Relaxed crystal structures

NaMnO2 (P21/c), relaxed in PBE:
{"group": "P2_1/c", "cell": {"a": 5.561, "b": 6.521, "c": 5.298, "beta": 102.9}, "sites": [["Mn", "4e", 0.8076, 0.1439, 0.0344], ["Na", "4e", 0.2885, 0.1285, 0.5049], ["O", "4e", 0.0201, 0.0986, 0.7988], ["O", "4e", 0.6121, 0.1819, 0.2813]]}

Na2MnVO4 (Pc), relaxed in PBE:
{"group": "Pn", "cell": {"a": 7.032, "b": 5.897, "c": 5.522, "beta": 90.95}, "sites": [["Mn", "2a", 0.125, 0.8149, 0], ["V", "2a", 0.3684, 0.3179, 0.0093], ["Na", "2a", 0.1169, 0.1644, 0.4984], ["Na", "2a", 0.3723, 0.6657, 0.4972], ["O", "2a", 0.0723, 0.7948, 0.358], ["O", "2a", 0.3892, 0.3052, 0.333], ["O", "2a", 0.1651, 0.1466, 0.9246], ["O", "2a", 0.3483, 0.6139, 0.9271]]}

NaNiMn2O6 (Cm), relaxed in PBE:
{"group": "Cm", "cell": {"a": 5.029, "b": 8.487, "c": 5.963, "beta": 104.96}, "sites": [["Ni", "2a", 0, 0, 0], ["Mn", "4b", 0.0044, 0.3347, 0.0099], ["Na", "2a", 0.1645, 0, 0.5074], ["O", "2a", 0.4088, 0, 0.1859], ["O", "2a", 0.5868, 0, 0.8284], ["O", "4b", 0.892, 0.1645, 0.1756], ["O", "4b", 0.1193, 0.1674, 0.8375]]}

NaMn3O6 (Cm), relaxed in PBE:
{"group": "Cm", "cell": {"a": 10.786, "b": 8.65, "c": 4.933, "beta": 100.42}, "sites": [["Mn", "2a", 0.185, 0, 0.062], ["Mn", "4b", -0.0001, 0.1599, 0.4804], ["Mn", "4b", 1.0012, 0.3263, 0.9917], ["Mn", "2a", 0.9934, 0.5, 0.4862], ["Na", "4b", 0.2579, 0.3368, 0.7378], ["O", "2a", 0.105, 0, 0.3888], ["O", "4b", 0.1029, 0.1802, 0.8573], ["O", "4b", 0.0918, 0.3398, 0.3591], ["O", "2a", 0.091, 0.5, 0.8454], ["O", "2a", 0.904, 0, 0.5739], ["O", "4b", 0.9074, 0.184, 0.1302], ["O", "4b", 0.907, 0.3296, 0.6222], ["O", "2a", 0.8957, 0.5, 0.1121]]}

NaCoMn2O6 (Cm), relaxed in PBE:
{"group": "Cm", "cell": {"a": 10.54, "b": 8.589, "c": 4.921, "beta": 100.37}, "sites": [["Co", "2a", 0.185, 0, 0.062], ["Mn", "4b", -0.0007, 0.1611, 0.4812], ["Mn", "4b", 0.9989, 0.3271, 0.9963], ["Co", "2a", 0.9895, 0.5, 0.4895], ["Na", "4b", 0.2549, 0.3397, 0.7393], ["O", "2a", 0.1085, 0, 0.3814], ["O", "4b", 0.1058, 0.1755, 0.8662], ["O", "4b", 0.0903, 0.3389, 0.3621], ["O", "2a", 0.0895, 0.5, 0.8536], ["O", "2a", 0.9037, 0, 0.5799], ["O", "4b", 0.9032, 0.1826, 0.1357], ["O", "4b", 0.9052, 0.3268, 0.6272], ["O", "2a", 0.8867, 0.5, 0.1115]]}

NaMn2FeO6 (Cm), relaxed in PBE:
{"group": "Cm", "cell": {"a": 10.564, "b": 8.608, "c": 4.943, "beta": 100.33}, "sites": [["Fe", "2a", 0.188, 0, 0.064], ["Mn", "4b", 0.003, 0.1616, 0.4836], ["Mn", "4b", 1.0038, 0.3282, 1.0005], ["Fe", "2a", 0.9938, 0.5, 0.4929], ["Na", "4b", 0.2602, 0.3395, 0.7436], ["O", "2a", 0.1133, 0, 0.3841], ["O", "4b", 0.1103, 0.1759, 0.8686], ["O", "4b", 0.0948, 0.3393, 0.3652], ["O", "2a", 0.0938, 0.5, 0.8579], ["O", "2a", 0.9079, 0, 0.5814], ["O", "4b", 0.9081, 0.1832, 0.1389], ["O", "4b", 0.9105, 0.3274, 0.6299], ["O", "2a", 0.8901, 0.5, 0.1102]]}

NaNiMn2O6 (Cm), relaxed in PBE:
{"group": "Cm", "cell": {"a": 11.343, "b": 8.611, "c": 4.925, "beta": 100.71}, "sites": [["Ni", "2a", 0.188, 0, 0.064], ["Mn", "4b", 0.0392, 0.1611, 0.4921], ["Mn", "4b", 1.0469, 0.3296, 1.0069], ["Ni", "2a", 1.0434, 0.5, 0.5025], ["Na", "4b", 0.3008, 0.3249, 0.751], ["O", "2a", 0.1383, 0, 0.4008], ["O", "4b", 0.1404, 0.1786, 0.8658], ["O", "4b", 0.1335, 0.3368, 0.3774], ["O", "2a", 0.1367, 0.5, 0.8637], ["O", "2a", 0.9466, 0, 0.5832], ["O", "4b", 0.9534, 0.1879, 0.1393], ["O", "4b", 0.9575, 0.3339, 0.6367], ["O", "2a", 0.9587, 0.5, 0.1317]]}

NaMn3O6 (P1), relaxed in PBE:
{"group": "P1", "cell": {"a": 5.746, "b": 7.585, "c": 6.881, "alpha": 123.51, "beta": 64.78, "gamma": 101.3}, "sites": [["Mn", "1a", 0.856, 0.1645, 0.37], ["Mn", "1a", 0.5023, 0.005, 0.0037], ["Mn", "1a", 0.3298, 0.3257, -0.0011], ["Mn", "1a", 0.8372, 0.3246, -0.0004], ["Mn", "1a", 0.1616, 0.6722, 0.0054], ["Mn", "1a", 0.6832, 0.668, -0.0113], ["Na", "1a", 0.2249, -0.0165, 0.5195], ["Na", "1a", 0.4186, 0.6608, 0.5104], ["O", "1a", 0.9787, 0.3306, 0.2054], ["O", "1a", 0.1505, 0.9683, 0.2087], ["O", "1a", 0.6289, 0.9669, 0.2036], ["O", "1a", 0.4816, 0.3093, 0.1927], ["O", "1a", 0.327, 0.6333, 0.1818], ["O", "1a", 0.8132, 0.6383, 0.1836], ["O", "1a", 0.0257, 0.6675, 0.8057], ["O", "1a", 0.3741, 0.0357, 0.8156], ["O", "1a", 0.8317, 0.04, 0.8199], ["O", "1a", 0.5172, 0.7008, 0.8175], ["O", "1a", 0.1855, 0.355, 0.8151], ["O", "1a", 0.6922, 0.3524, 0.7939]]}

NaMn3O6 (P1), relaxed in PBE:
{"group": "P1", "cell": {"a": 5.732, "b": 7.568, "c": 5.674, "alpha": 96.12, "beta": 107.55, "gamma": 101.31}, "sites": [["Mn", "1a", 0.115, 0.046, 0.39], ["Mn", "1a", 0.4854, -0.0047, -0.0016], ["Mn", "1a", 0.313, 0.3157, -0.0072], ["Mn", "1a", 0.8274, 0.3163, 0.0123], ["Mn", "1a", 0.1566, 0.6671, 0.0181], ["Mn", "1a", 0.6673, 0.6647, 0.0167], ["Na", "1a", 0.6081, 0.8424, 0.5343], ["Na", "1a", 0.7322, 0.4678, 0.5111], ["O", "1a", 0.1173, 0.2504, 0.2029], ["O", "1a", 0.2862, 0.9011, 0.2109], ["O", "1a", 0.7628, 0.902, 0.215], ["O", "1a", 0.6, 0.2351, 0.1917], ["O", "1a", 0.4421, 0.5686, 0.1954], ["O", "1a", 0.9433, 0.5743, 0.203], ["O", "1a", 0.8698, 0.7217, 0.8225], ["O", "1a", 0.2182, 0.0894, 0.7742], ["O", "1a", 0.6857, 0.0906, 0.8225], ["O", "1a", 0.3783, 0.7493, 0.8272], ["O", "1a", 0.0396, 0.4107, 0.8284], ["O", "1a", 0.5465, 0.4163, 0.8305]]}
